Relaxed crystal structures

Pb2GeO6 (P42/mnm), relaxed in r2SCAN:
{"group": "P4_2/mnm", "cell": {"a": 4.806, "c": 9.624}, "sites": [["Ge", "2a", 0, 0, 0], ["Pb", "4e", 0, 0, 0.3339], ["O", "4f", 0.2841, 0.2841, 0], ["O", "8j", 0.3171, 0.3171, 0.3501]]}

SrOs2O6 (P-31m), relaxed in r2SCAN:
{"group": "P-31m", "cell": {"a": 5.281, "c": 5.222}, "sites": [["Sr", "1a", 0, 0, 0], ["Os", "2d", "1/3", "2/3", 0.5], ["O", "6k", 0.3769, 0, 0.3003]]}

Bi2ZnO6 (P42/mnm), relaxed in r2SCAN:
{"group": "P4_2/mnm", "cell": {"a": 4.853, "c": 9.78}, "sites": [["Zn", "2a", 0, 0, 0], ["Bi", "4e", 0, 0, 0.3328], ["O", "4f", 0.303, 0.303, 0], ["O", "8j", 0.3074, 0.3074, 0.3346]]}

CaOs2O6 (P42/mnm), relaxed in r2SCAN:
{"group": "P4_2/mnm", "cell": {"a": 4.756, "c": 9.378}, "sites": [["Ca", "2a", 0, 0, 0], ["Os", "4e", 0, 0, 0.3298], ["O", "4f", 0.3304, 0.3304, 0], ["O", "8j", 0.2879, 0.2879, 0.3123]]}

Bi2ZnO6 (P42/mnm), relaxed in HSE06:
{"group": "P4_2/mnm", "cell": {"a": 4.851, "c": 9.695}, "sites": [["Zn", "2a", 0, 0, 0], ["Bi", "4e", 0, 0, 0.3325], ["O", "4f", 0.3065, 0.3065, 0], ["O", "8j", 0.3059, 0.3059, 0.3322]]}
